Relaxed crystal structures

SrCa2V2O8 (R-3), relaxed in r2SCAN:
{"group": "R-3", "cell": {"a": 5.517, "c": 19.307}, "sites": [["Sr", "3a", 0, 0, 0], ["Ca", "6c", 0, 0, 0.1988], ["V", "6c", 0, 0, 0.4085], ["O", "6c", 0, 0, 0.3214], ["O", "18f", 0.0031, 0.4266, 0.2296]]}

CaLu2O4 (Fd-3m), relaxed in PBEsol:
{"group": "Fd-3m", "origin": 2, "cell": {"a": 9.381}, "sites": [["Ca", "8a", 0.125, 0.125, 0.125], ["Lu", "16d", 0.5, 0.5, 0.5], ["O", "32e", 0.2636, 0.2636, 0.2636]]}
